Relaxed structures from a DFT study of the bcc Mo(110) / 14.2 O atoms per nm² / bcc W(110) junction

They can include metastable forms and reference structures, such as a clean host or a free molecule. Learned potentials proposed many of the starting structures, and made any amorphous part.

The stack (Mo40O8W40), relaxed in r2SCAN under constraints:
88
Lattice="7.7401 0 0 2.58 7.2975 0 0 0 35" pbc="T T F"
Mo 3.87 0 6.5
Mo 1.29 0.912 6.5
Mo 6.45 1.824 6.5
Mo 3.87 2.737 6.5
Mo 1.29 3.649 6.5
Mo 6.45 4.561 6.5
Mo 3.87 5.473 6.5
Mo 9.03 6.385 6.5
Mo 0 0 8.722
Mo 5.16 0.912 8.722
Mo 2.58 1.824 8.722
Mo 7.74 2.737 8.722
Mo 5.16 3.649 8.722
Mo 2.58 4.561 8.722
Mo 7.74 5.473 8.722
Mo 5.16 6.385 8.722
Mo 3.871 0.001 10.941
Mo 1.291 0.913 10.941
Mo 6.451 1.825 10.941
Mo 3.871 2.737 10.941
Mo 1.291 3.649 10.941
Mo 6.451 4.562 10.941
Mo 3.871 5.474 10.941
Mo 9.031 6.386 10.941
Mo 5.177 0.887 13.175
Mo 2.597 1.799 13.175
Mo 7.757 2.711 13.175
Mo 5.177 3.624 13.175
Mo 2.597 4.536 13.175
Mo 7.757 5.448 13.175
Mo 5.177 6.36 13.175
Mo 2.597 7.272 13.175
Mo 1.37 0.798 15.392
Mo 6.53 1.71 15.392
Mo 3.95 2.623 15.392
Mo 1.37 3.535 15.392
Mo 6.53 4.447 15.392
Mo 3.95 5.359 15.392
Mo 9.11 6.271 15.392
Mo 6.53 7.183 15.392
O 7.435 0.428 16.709
O 4.854 1.34 16.709
O 2.274 2.252 16.709
O 7.435 3.165 16.709
O 4.854 4.077 16.709
O 2.274 4.989 16.709
O 7.435 5.901 16.709
O 4.854 6.813 16.709
W 7.458 0.393 18.781
W 4.878 1.305 18.781
W 2.298 2.217 18.781
W 7.458 3.129 18.781
W 4.878 4.042 18.781
W 2.298 4.954 18.781
W 7.458 5.866 18.781
W 4.878 6.778 18.781
W 3.587 0.395 21.012
W 1.006 1.307 21.012
W 6.167 2.22 21.012
W 3.587 3.132 21.012
W 8.747 4.044 21.012
W 6.167 4.956 21.012
W 3.587 5.868 21.012
W 8.747 6.781 21.012
W 7.455 0.397 23.249
W 4.875 1.31 23.249
W 2.295 2.222 23.249
W 7.455 3.134 23.249
W 4.875 4.046 23.249
W 2.295 4.958 23.249
W 7.455 5.87 23.249
W 4.875 6.783 23.249
W 3.584 0.398 25.497
W 1.004 1.31 25.497
W 6.165 2.223 25.497
W 3.584 3.135 25.497
W 8.745 4.047 25.497
W 6.165 4.959 25.497
W 3.584 5.871 25.497
W 8.745 6.783 25.497
W 7.455 0.398 27.743
W 4.874 1.31 27.743
W 2.294 2.223 27.743
W 7.455 3.135 27.743
W 4.874 4.047 27.743
W 2.294 4.959 27.743
W 7.455 5.871 27.743
W 4.874 6.783 27.743

The stack (Mo40O8W40), relaxed in r2SCAN under constraints:
88
Lattice="7.7401 0 0 2.58 7.2975 0 0 0 35" pbc="T T F"
Mo 3.87 0 6.5
Mo 1.29 0.912 6.5
Mo 6.45 1.824 6.5
Mo 3.87 2.737 6.5
Mo 1.29 3.649 6.5
Mo 6.45 4.561 6.5
Mo 3.87 5.473 6.5
Mo 9.03 6.385 6.5
Mo 0 0 8.722
Mo 5.16 0.912 8.722
Mo 2.58 1.824 8.722
Mo 7.74 2.737 8.722
Mo 5.16 3.649 8.722
Mo 2.58 4.561 8.722
Mo 7.74 5.473 8.722
Mo 5.16 6.385 8.722
Mo 3.869 -0.001 10.941
Mo 1.289 0.911 10.941
Mo 6.449 1.824 10.941
Mo 3.869 2.736 10.941
Mo 9.029 3.648 10.941
Mo 6.449 4.56 10.941
Mo 3.869 5.472 10.941
Mo 9.029 6.385 10.941
Mo 7.723 0.025 13.175
Mo 5.143 0.937 13.175
Mo 2.563 1.85 13.175
Mo 7.723 2.762 13.175
Mo 5.143 3.674 13.175
Mo 2.563 4.586 13.175
Mo 7.723 5.498 13.175
Mo 5.143 6.41 13.175
Mo 3.79 0.114 15.392
Mo 1.21 1.026 15.392
Mo 6.37 1.939 15.392
Mo 3.79 2.851 15.392
Mo 8.951 3.763 15.392
Mo 6.37 4.675 15.392
Mo 3.79 5.587 15.392
Mo 8.95 6.5 15.392
O 5.466 0.484 16.709
O 2.886 1.396 16.709
O 8.046 2.309 16.709
O 5.466 3.221 16.709
O 2.886 4.133 16.709
O 8.046 5.045 16.709
O 5.466 5.957 16.709
O 2.886 6.87 16.709
W 5.442 0.519 18.781
W 2.862 1.432 18.781
W 8.022 2.344 18.781
W 5.442 3.256 18.781
W 2.862 4.168 18.781
W 8.022 5.08 18.781
W 5.442 5.992 18.781
W 2.862 6.905 18.781
W 1.574 0.517 21.012
W 6.734 1.429 21.012
W 4.154 2.341 21.012
W 1.574 3.253 21.012
W 6.734 4.166 21.012
W 4.154 5.078 21.012
W 9.314 5.99 21.012
W 6.734 6.902 21.012
W 5.445 0.515 23.249
W 2.865 1.427 23.249
W 8.025 2.339 23.249
W 5.445 3.251 23.249
W 2.865 4.164 23.249
W 8.025 5.076 23.249
W 5.445 5.988 23.249
W 2.865 6.9 23.249
W 1.576 0.514 25.497
W 6.736 1.426 25.497
W 4.156 2.338 25.497
W 1.576 3.251 25.497
W 6.736 4.163 25.497
W 4.156 5.075 25.497
W 9.316 5.987 25.497
W 6.736 6.899 25.497
W 5.446 0.514 27.743
W 2.866 1.426 27.743
W 8.026 2.338 27.743
W 5.446 3.251 27.743
W 2.866 4.163 27.743
W 8.026 5.075 27.743
W 5.446 5.987 27.743
W 2.866 6.899 27.743

The stack (Mo40O8W40), relaxed in r2SCAN under constraints:
88
Lattice="7.7401 0 0 2.58 7.2975 0 0 0 35" pbc="T T F"
Mo 3.87 0 6.5
Mo 1.29 0.912 6.5
Mo 6.45 1.824 6.5
Mo 3.87 2.737 6.5
Mo 1.29 3.649 6.5
Mo 6.45 4.561 6.5
Mo 3.87 5.473 6.5
Mo 9.03 6.385 6.5
Mo 0 0 8.722
Mo 5.16 0.912 8.722
Mo 2.58 1.824 8.722
Mo 7.74 2.737 8.722
Mo 5.16 3.649 8.722
Mo 2.58 4.561 8.722
Mo 7.74 5.473 8.722
Mo 5.16 6.385 8.722
Mo 3.87 0 10.946
Mo 1.29 0.912 10.946
Mo 6.45 1.824 10.946
Mo 3.87 2.737 10.946
Mo 1.29 3.649 10.946
Mo 6.45 4.561 10.946
Mo 3.87 5.473 10.946
Mo 9.03 6.385 10.946
Mo 0 0 13.174
Mo 5.16 0.912 13.174
Mo 2.58 1.824 13.174
Mo 7.74 2.737 13.174
Mo 5.16 3.649 13.174
Mo 2.58 4.561 13.174
Mo 7.74 5.473 13.174
Mo 5.16 6.385 13.174
Mo 3.87 0 15.341
Mo 1.29 0.912 15.341
Mo 6.45 1.824 15.341
Mo 3.87 2.736 15.341
Mo 1.29 3.649 15.341
Mo 6.45 4.561 15.341
Mo 3.87 5.473 15.341
Mo 9.03 6.385 15.341
O 6.452 0.456 17.006
O 3.871 1.368 17.006
O 1.291 2.28 17.006
O 6.452 3.193 17.006
O 3.871 4.105 17.006
O 9.032 5.017 17.006
O 6.452 5.929 17.006
O 3.871 6.841 17.006
W 5.161 0.91 18.628
W 2.581 1.822 18.628
W 7.741 2.734 18.628
W 5.161 3.646 18.628
W 2.581 4.559 18.628
W 7.741 5.471 18.628
W 5.161 6.383 18.628
W 2.581 7.295 18.628
W 1.29 0.909 20.838
W 6.45 1.821 20.838
W 3.87 2.734 20.838
W 1.29 3.646 20.838
W 6.45 4.558 20.838
W 3.87 5.47 20.838
W 9.03 6.382 20.838
W 6.45 7.294 20.838
W 5.161 0.909 23.081
W 2.581 1.821 23.081
W 7.741 2.734 23.081
W 5.161 3.646 23.081
W 2.581 4.558 23.081
W 7.741 5.47 23.081
W 5.161 6.382 23.081
W 2.581 7.295 23.081
W 1.291 0.909 25.333
W 6.451 1.821 25.333
W 3.871 2.733 25.333
W 1.291 3.646 25.333
W 6.451 4.558 25.333
W 3.871 5.47 25.333
W 9.031 6.382 25.333
W 6.451 7.294 25.333
W 5.161 0.909 27.579
W 2.581 1.821 27.579
W 7.741 2.733 27.579
W 5.161 3.646 27.579
W 2.581 4.558 27.579
W 7.741 5.47 27.579
W 5.161 6.382 27.579
W 2.581 7.294 27.579

The stack (Mo39O8W40), relaxed in r2SCAN under constraints:
87
Lattice="7.7401 0 0 2.58 7.2975 0 0 0 35" pbc="T T F"
Mo 3.87 0 6.5
Mo 1.29 0.912 6.5
Mo 6.45 1.824 6.5
Mo 3.87 2.737 6.5
Mo 1.29 3.649 6.5
Mo 6.45 4.561 6.5
Mo 3.87 5.473 6.5
Mo 9.03 6.385 6.5
Mo 0 0 8.722
Mo 5.16 0.912 8.722
Mo 2.58 1.824 8.722
Mo 7.74 2.737 8.722
Mo 5.16 3.649 8.722
Mo 2.58 4.561 8.722
Mo 7.74 5.473 8.722
Mo 5.16 6.385 8.722
Mo 1.289 0.916 10.939
Mo 6.448 1.822 10.932
Mo 1.29 3.648 10.934
Mo 6.45 4.562 10.943
Mo 3.87 5.47 10.939
Mo 6.452 7.295 10.937
Mo 3.878 2.738 10.954
Mo 9.028 6.38 10.954
Mo 5.188 0.897 13.176
Mo 2.593 1.788 13.151
Mo 7.738 2.739 13.176
Mo 5.177 3.626 13.188
Mo 2.586 4.528 13.178
Mo 7.755 5.449 13.188
Mo 5.186 6.347 13.193
Mo 2.61 7.274 13.153
Mo 1.37 0.798 15.361
Mo 6.514 1.752 15.363
Mo 3.899 2.605 15.375
Mo 1.329 3.559 15.363
Mo 3.955 5.337 15.372
Mo 9.139 6.314 15.375
Mo 6.544 7.171 15.371
O 4.896 6.754 16.629
O 7.468 0.469 16.695
O 4.866 1.39 16.692
O 2.225 2.235 16.695
O 7.432 3.167 16.66
O 4.672 4.012 16.707
O 2.225 4.995 16.688
O 7.555 6.053 16.706
W 7.428 3.176 18.61
W 7.458 0.422 18.741
W 4.859 1.332 18.735
W 2.273 2.228 18.743
W 4.838 4.052 18.663
W 2.28 4.985 18.737
W 7.462 5.911 18.662
W 4.867 6.795 18.731
W 6.148 2.254 20.943
W 8.723 4.076 20.942
W 6.154 4.977 20.949
W 3.573 0.414 20.954
W 0.983 1.342 20.951
W 3.57 3.156 20.957
W 3.576 5.89 20.953
W 8.73 6.807 20.958
W 7.437 0.422 23.186
W 4.86 1.337 23.188
W 2.28 2.249 23.186
W 7.439 3.159 23.187
W 4.86 4.073 23.184
W 2.277 4.983 23.188
W 7.437 5.896 23.184
W 4.857 6.811 23.187
W 3.568 0.425 25.433
W 0.988 1.337 25.433
W 6.148 2.249 25.433
W 3.568 3.161 25.433
W 8.728 4.073 25.433
W 6.148 4.985 25.433
W 3.568 5.898 25.433
W 8.728 6.81 25.433
W 7.438 0.425 27.679
W 4.858 1.337 27.679
W 2.278 2.249 27.679
W 7.438 3.161 27.679
W 4.858 4.073 27.679
W 2.278 4.985 27.679
W 7.438 5.898 27.679
W 4.858 6.81 27.679

The stack (Mo40O8W40), relaxed in r2SCAN under constraints:
88
Lattice="7.7401 0 0 2.58 7.2975 0 0 0 35" pbc="T T F"
Mo 3.87 0 6.5
Mo 1.29 0.912 6.5
Mo 6.45 1.824 6.5
Mo 3.87 2.737 6.5
Mo 1.29 3.649 6.5
Mo 6.45 4.561 6.5
Mo 3.87 5.473 6.5
Mo 9.03 6.385 6.5
Mo 0 0 8.722
Mo 5.16 0.912 8.722
Mo 2.58 1.824 8.722
Mo 7.74 2.737 8.722
Mo 5.16 3.649 8.722
Mo 2.58 4.561 8.722
Mo 7.74 5.473 8.722
Mo 5.16 6.385 8.722
Mo 1.284 0.915 10.944
Mo 6.452 1.822 10.939
Mo 3.875 2.736 10.938
Mo 1.294 3.646 10.949
Mo 6.448 4.555 10.937
Mo 3.874 5.47 10.937
Mo 9.029 6.391 10.943
Mo 6.453 7.292 10.95
Mo 5.181 0.896 13.184
Mo 2.586 1.78 13.188
Mo 7.746 2.711 13.183
Mo 5.183 3.618 13.185
Mo 2.598 4.544 13.154
Mo 7.781 5.453 13.191
Mo 5.17 6.362 13.154
Mo 2.595 7.277 13.172
Mo 1.352 0.845 15.359
Mo 3.938 2.678 15.372
Mo 1.367 3.54 15.361
Mo 6.479 4.475 15.371
Mo 3.911 5.41 15.409
Mo 9.071 6.302 15.359
Mo 6.522 7.185 15.36
Mo 6.56 1.667 15.524
O 4.662 1.306 16.653
O 2.242 2.272 16.701
O 7.528 3.335 16.653
O 4.844 4.091 16.721
O 2.241 5.001 16.688
O 7.427 5.938 16.701
O 4.851 6.847 16.687
O 6.688 1.484 17.722
W 4.881 1.258 18.754
W 2.338 2.177 18.771
W 7.5 3.106 18.758
W 4.869 4.055 18.806
W 2.317 4.923 18.775
W 7.486 5.819 18.77
W 4.897 6.75 18.774
W 7.566 0.243 18.94
W 3.622 0.345 21.016
W 1.047 1.251 21.023
W 6.196 2.179 21.023
W 3.617 3.075 21.016
W 8.783 3.995 21.015
W 6.21 4.909 21.014
W 8.786 6.724 21.02
W 3.645 5.785 21.067
W 7.496 0.34 23.264
W 4.914 1.252 23.259
W 2.337 2.166 23.269
W 7.495 3.079 23.259
W 4.92 3.982 23.269
W 2.335 4.897 23.263
W 7.494 5.812 23.268
W 4.92 6.724 23.264
W 3.626 0.339 25.512
W 1.046 1.251 25.512
W 6.206 2.163 25.512
W 3.626 3.076 25.512
W 8.787 3.988 25.512
W 6.206 4.9 25.512
W 3.626 5.812 25.512
W 8.787 6.724 25.512
W 7.496 0.339 27.758
W 4.916 1.251 27.758
W 2.336 2.163 27.758
W 7.496 3.076 27.758
W 4.916 3.988 27.758
W 2.336 4.9 27.758
W 7.496 5.812 27.758
W 4.916 6.724 27.758

The stack (Mo40O8W40), relaxed in r2SCAN under constraints:
88
Lattice="7.7401 0 0 2.58 7.2975 0 0 0 35" pbc="T T F"
Mo 3.87 0 6.5
Mo 1.29 0.912 6.5
Mo 6.45 1.824 6.5
Mo 3.87 2.737 6.5
Mo 1.29 3.649 6.5
Mo 6.45 4.561 6.5
Mo 3.87 5.473 6.5
Mo 9.03 6.385 6.5
Mo 0 0 8.722
Mo 5.16 0.912 8.722
Mo 2.58 1.824 8.722
Mo 7.74 2.737 8.722
Mo 5.16 3.649 8.722
Mo 2.58 4.561 8.722
Mo 7.74 5.473 8.722
Mo 5.16 6.385 8.722
Mo 1.292 0.913 10.942
Mo 6.452 1.826 10.937
Mo 3.869 2.742 10.943
Mo 1.294 3.653 10.939
Mo 6.453 4.563 10.944
Mo 3.87 5.476 10.945
Mo 9.029 6.391 10.947
Mo 6.448 7.29 10.953
Mo 0.011 0.005 13.163
Mo 5.158 0.932 13.155
Mo 2.579 1.839 13.185
Mo 7.739 2.743 13.157
Mo 5.136 3.654 13.158
Mo 2.562 4.573 13.191
Mo 7.728 5.462 13.2
Mo 5.168 6.41 13.187
Mo 6.458 1.893 15.234
Mo 3.921 0.033 15.345
Mo 9.029 6.5 15.291
Mo 3.837 2.778 15.354
Mo 8.975 3.549 15.448
Mo 6.402 4.506 15.394
Mo 3.892 5.484 15.353
Mo 1.345 1 15.476
O 2.842 4.193 16.618
O 2.922 6.791 16.589
O 2.674 0.439 17.003
O 7.719 4.193 17.009
O 7.731 6.853 16.985
O 5.239 5.09 17.05
O 6.829 1.489 17.398
O 4.373 2.302 17.391
W 2.611 1.85 18.529
W 0.089 0.063 18.622
W 5.252 0.95 18.643
W 7.92 2.812 18.563
W 7.903 5.542 18.591
W 5.214 6.42 18.633
W 5.159 3.736 18.694
W 2.614 4.623 18.732
W 3.962 0.046 20.84
W 1.386 0.968 20.836
W 6.556 1.884 20.835
W 6.561 4.616 20.825
W 3.965 2.775 20.858
W 1.387 3.696 20.867
W 3.965 5.527 20.869
W 9.134 6.45 20.866
W 0.105 0.046 23.097
W 5.264 0.958 23.095
W 2.683 1.867 23.097
W 7.839 2.781 23.099
W 5.264 3.694 23.094
W 2.683 4.605 23.101
W 7.844 5.517 23.097
W 5.269 6.43 23.091
W 3.976 0.045 25.346
W 1.396 0.957 25.346
W 6.556 1.869 25.346
W 3.976 2.781 25.346
W 1.396 3.693 25.346
W 6.556 4.605 25.346
W 3.976 5.518 25.346
W 9.136 6.43 25.346
W 0.106 0.045 27.592
W 5.266 0.957 27.592
W 2.686 1.869 27.592
W 7.846 2.781 27.592
W 5.266 3.693 27.592
W 2.686 4.605 27.592
W 7.846 5.518 27.592
W 5.266 6.43 27.592

The stack (Mo40O8W40), relaxed in r2SCAN under constraints:
88
Lattice="7.7401 0 0 2.58 7.2975 0 0 0 35" pbc="T T F"
Mo 3.87 0 6.5
Mo 1.29 0.912 6.5
Mo 6.45 1.824 6.5
Mo 3.87 2.737 6.5
Mo 1.29 3.649 6.5
Mo 6.45 4.561 6.5
Mo 3.87 5.473 6.5
Mo 9.03 6.385 6.5
Mo 0 0 8.722
Mo 5.16 0.912 8.722
Mo 2.58 1.824 8.722
Mo 7.74 2.737 8.722
Mo 5.16 3.649 8.722
Mo 2.58 4.561 8.722
Mo 7.74 5.473 8.722
Mo 5.16 6.385 8.722
Mo 3.87 0 10.942
Mo 1.29 0.913 10.942
Mo 6.45 1.825 10.942
Mo 3.87 2.737 10.942
Mo 1.29 3.649 10.942
Mo 6.45 4.561 10.942
Mo 3.87 5.474 10.942
Mo 9.03 6.386 10.942
Mo 7.739 0.002 13.162
Mo 5.159 0.914 13.162
Mo 2.579 1.826 13.162
Mo 7.739 2.739 13.162
Mo 5.159 3.651 13.162
Mo 2.579 4.563 13.162
Mo 7.739 5.475 13.162
Mo 5.159 6.387 13.162
Mo 3.867 0.005 15.328
Mo 1.287 0.917 15.328
Mo 6.447 1.829 15.328
Mo 3.867 2.742 15.328
Mo 9.027 3.654 15.328
Mo 6.447 4.566 15.328
Mo 3.867 5.478 15.328
Mo 9.027 6.39 15.328
O 1.311 0.883 17.476
O 6.471 1.796 17.476
O 3.891 2.708 17.476
O 1.311 3.62 17.476
O 6.471 4.532 17.476
O 3.891 5.444 17.476
O 9.051 6.357 17.476
O 6.471 7.269 17.476
W 7.376 0.515 18.784
W 4.796 1.427 18.784
W 2.216 2.34 18.784
W 7.376 3.252 18.784
W 4.796 4.164 18.784
W 2.216 5.076 18.784
W 7.376 5.988 18.784
W 4.796 6.9 18.784
W 3.578 0.413 21.016
W 0.998 1.325 21.016
W 6.158 2.238 21.016
W 3.578 3.15 21.016
W 8.738 4.062 21.016
W 6.158 4.974 21.016
W 3.578 5.886 21.016
W 8.738 6.799 21.016
W 7.462 0.389 23.272
W 4.882 1.302 23.272
W 2.302 2.214 23.272
W 7.462 3.126 23.272
W 4.882 4.038 23.272
W 2.302 4.95 23.272
W 7.462 5.863 23.272
W 4.882 6.775 23.272
W 3.594 0.387 25.518
W 1.014 1.299 25.518
W 6.174 2.211 25.518
W 3.594 3.123 25.518
W 8.754 4.036 25.518
W 6.174 4.948 25.518
W 3.594 5.86 25.518
W 8.754 6.772 25.518
W 7.464 0.387 27.764
W 4.884 1.299 27.764
W 2.304 2.211 27.764
W 7.464 3.123 27.764
W 4.884 4.036 27.764
W 2.304 4.948 27.764
W 7.464 5.86 27.764
W 4.884 6.772 27.764

The stack (Mo40O8W40), relaxed in r2SCAN under constraints:
88
Lattice="7.7401 0 0 2.58 7.2975 0 0 0 35" pbc="T T F"
Mo 3.87 0 6.5
Mo 1.29 0.912 6.5
Mo 6.45 1.824 6.5
Mo 3.87 2.737 6.5
Mo 1.29 3.649 6.5
Mo 6.45 4.561 6.5
Mo 3.87 5.473 6.5
Mo 9.03 6.385 6.5
Mo 0 0 8.722
Mo 5.16 0.912 8.722
Mo 2.58 1.824 8.722
Mo 7.74 2.737 8.722
Mo 5.16 3.649 8.722
Mo 2.58 4.561 8.722
Mo 7.74 5.473 8.722
Mo 5.16 6.385 8.722
Mo 6.451 1.824 10.946
Mo 3.874 2.73 10.935
Mo 1.293 3.649 10.936
Mo 3.869 5.47 10.936
Mo 9.031 6.385 10.939
Mo 6.449 7.296 10.947
Mo 1.282 0.913 10.958
Mo 6.451 4.568 10.957
Mo 2.581 4.558 13.122
Mo 5.179 0.884 13.167
Mo 2.587 1.816 13.154
Mo 7.723 2.725 13.212
Mo 5.168 3.639 13.152
Mo 7.746 5.45 13.182
Mo 5.176 6.394 13.212
Mo 2.603 7.287 13.184
Mo 6.459 1.818 15.348
Mo 3.944 2.634 15.254
Mo 1.393 3.609 15.325
Mo 3.869 5.358 15.325
Mo 6.449 7.285 15.349
Mo 9.051 6.341 15.388
Mo 1.321 0.983 15.475
Mo 6.379 4.561 15.481
O 7.357 0.461 16.694
O 2.265 5.001 16.671
O 7.428 5.993 16.703
O 2.57 0.434 17.046
O 6.468 3.191 17.046
O 1.22 2.543 17.067
O 4.933 5.166 17.065
O 4.056 2.467 17.474
W 2.387 1.936 18.658
W 7.649 2.939 18.66
W 5.11 3.864 18.659
W 4.997 6.536 18.662
W 7.538 0.189 18.786
W 5.009 1.119 18.828
W 2.375 4.851 18.765
W 7.622 5.72 18.791
W 3.726 0.2 20.94
W 1.151 1.102 20.944
W 6.307 2.022 20.94
W 3.723 2.939 20.915
W 8.897 3.831 20.95
W 6.31 4.751 20.945
W 3.738 5.656 20.95
W 8.894 6.57 21.003
W 7.605 0.193 23.196
W 5.02 1.105 23.191
W 2.444 2.014 23.188
W 7.605 2.927 23.195
W 5.02 3.836 23.188
W 2.443 4.749 23.196
W 7.598 5.661 23.196
W 5.021 6.573 23.195
W 3.732 0.189 25.442
W 1.152 1.102 25.442
W 6.312 2.014 25.442
W 3.732 2.926 25.442
W 8.892 3.838 25.442
W 6.312 4.75 25.442
W 3.732 5.662 25.442
W 8.892 6.575 25.442
W 7.602 0.189 27.688
W 5.022 1.102 27.688
W 2.442 2.014 27.688
W 7.602 2.926 27.688
W 5.022 3.838 27.688
W 2.442 4.75 27.688
W 7.602 5.662 27.688
W 5.022 6.575 27.688

The stack (Mo40O8W39), relaxed in r2SCAN under constraints:
87
Lattice="7.7401 0 0 2.58 7.2975 0 0 0 35" pbc="T T F"
Mo 3.87 0 6.5
Mo 1.29 0.912 6.5
Mo 6.45 1.824 6.5
Mo 3.87 2.737 6.5
Mo 1.29 3.649 6.5
Mo 6.45 4.561 6.5
Mo 3.87 5.473 6.5
Mo 9.03 6.385 6.5
Mo 0 0 8.722
Mo 5.16 0.912 8.722
Mo 2.58 1.824 8.722
Mo 7.74 2.737 8.722
Mo 5.16 3.649 8.722
Mo 2.58 4.561 8.722
Mo 7.74 5.473 8.722
Mo 5.16 6.385 8.722
Mo 1.289 0.913 10.936
Mo 6.447 1.829 10.939
Mo 9.028 3.652 10.94
Mo 6.447 4.566 10.933
Mo 3.87 5.47 10.946
Mo 6.454 7.296 10.947
Mo 3.866 2.732 10.954
Mo 9.036 6.388 10.955
Mo 7.742 2.733 13.119
Mo 7.72 0.005 13.178
Mo 5.128 0.912 13.212
Mo 2.58 1.844 13.177
Mo 5.151 3.655 13.173
Mo 2.592 4.59 13.213
Mo 7.739 5.481 13.174
Mo 5.146 6.405 13.154
Mo 6.4 4.63 15.25
Mo 1.275 0.936 15.333
Mo 6.456 1.891 15.298
Mo 8.965 3.667 15.299
Mo 6.435 7.28 15.348
Mo 3.894 5.483 15.351
Mo 3.906 2.789 15.507
Mo 8.968 6.37 15.506
O 8.104 2.224 16.599
O 2.848 1.156 16.764
O 3.125 6.823 16.765
O 5.258 2.118 16.97
O 9.152 4.872 16.969
O 4.01 4.323 17.118
O 7.489 6.783 17.118
O 6.739 4.154 17.478
W 5.336 0.826 18.594
W 5.176 3.491 18.626
W 2.603 4.364 18.593
W 7.884 5.407 18.627
W 2.611 1.73 18.681
W 7.817 2.628 18.658
W 2.661 7.235 18.683
W 1.387 0.775 20.845
W 6.517 4.465 20.818
W 3.943 5.346 20.803
W 6.542 7.186 20.803
W 6.54 1.72 20.881
W 3.95 2.612 20.853
W 1.358 3.529 20.882
W 9.12 6.268 20.853
W 5.238 0.782 23.078
W 2.671 1.701 23.095
W 7.828 2.61 23.091
W 5.248 3.527 23.09
W 2.676 4.442 23.078
W 7.824 5.349 23.089
W 5.245 6.264 23.074
W 2.665 7.17 23.094
W 1.378 0.786 25.335
W 6.538 1.698 25.335
W 3.958 2.61 25.335
W 1.378 3.523 25.335
W 6.538 4.435 25.335
W 3.958 5.347 25.335
W 9.118 6.259 25.335
W 6.538 7.171 25.335
W 5.248 0.786 27.581
W 2.668 1.698 27.581
W 7.828 2.61 27.581
W 5.248 3.523 27.581
W 2.668 4.435 27.581
W 7.828 5.347 27.581
W 5.248 6.259 27.581
W 2.668 7.171 27.581

The stack (Mo40O8W40), relaxed in r2SCAN under constraints:
88
Lattice="7.7401 0 0 2.58 7.2975 0 0 0 35" pbc="T T F"
Mo 3.87 0 6.5
Mo 1.29 0.912 6.5
Mo 6.45 1.824 6.5
Mo 3.87 2.737 6.5
Mo 1.29 3.649 6.5
Mo 6.45 4.561 6.5
Mo 3.87 5.473 6.5
Mo 9.03 6.385 6.5
Mo 0 0 8.722
Mo 5.16 0.912 8.722
Mo 2.58 1.824 8.722
Mo 7.74 2.737 8.722
Mo 5.16 3.649 8.722
Mo 2.58 4.561 8.722
Mo 7.74 5.473 8.722
Mo 5.16 6.385 8.722
Mo 3.863 0.01 10.931
Mo 6.437 1.829 10.942
Mo 9.019 3.648 10.932
Mo 6.471 4.546 10.912
Mo 3.856 5.474 10.942
Mo 1.296 0.914 10.967
Mo 3.857 2.735 10.961
Mo 9.039 6.399 10.953
Mo 7.708 5.503 13.15
Mo 5.213 6.323 13.11
Mo 7.708 0.072 13.231
Mo 5.171 0.94 13.158
Mo 2.524 1.868 13.239
Mo 7.712 2.788 13.186
Mo 5.104 3.682 13.175
Mo 2.551 4.568 13.155
O 1.777 0.158 14.601
Mo 3.852 0.325 15.439
Mo 6.318 1.954 15.351
Mo 3.84 2.917 15.417
Mo 8.958 3.748 15.415
Mo 6.376 4.763 15.367
Mo 3.629 5.586 15.359
Mo 8.857 6.466 15.38
O 5.324 6.16 16.622
O 5.478 0.511 16.69
Mo 1.664 0.913 16.736
O 8.008 2.336 16.662
O 5.522 3.32 16.706
O 2.927 4.221 16.698
O 7.985 5.057 16.72
O 2.726 6.807 16.752
W 5.425 0.579 18.779
W 8.022 2.394 18.787
W 5.444 3.326 18.767
W 2.868 4.21 18.77
W 8.001 5.133 18.796
W 5.424 6.086 18.763
W 2.813 6.932 18.802
W 2.893 1.522 18.858
W 1.574 0.581 21.031
W 6.735 1.495 21.011
W 4.17 2.417 21.049
W 1.575 3.324 21.029
W 6.728 4.231 21.011
W 4.154 5.146 21.004
W 9.307 6.048 21.027
W 6.738 6.963 21.024
W 5.444 0.577 23.266
W 2.863 1.491 23.262
W 8.019 2.405 23.259
W 5.441 3.316 23.258
W 2.861 4.231 23.265
W 8.02 5.14 23.263
W 5.443 6.05 23.26
W 2.862 6.964 23.258
W 1.574 0.581 25.51
W 6.734 1.493 25.51
W 4.154 2.405 25.51
W 1.574 3.317 25.51
W 6.734 4.229 25.51
W 4.154 5.142 25.51
W 9.314 6.054 25.51
W 6.734 6.966 25.51
W 5.444 0.581 27.756
W 2.864 1.493 27.756
W 8.024 2.405 27.756
W 5.444 3.317 27.756
W 2.864 4.229 27.756
W 8.024 5.142 27.756
W 5.444 6.054 27.756
W 2.864 6.966 27.756
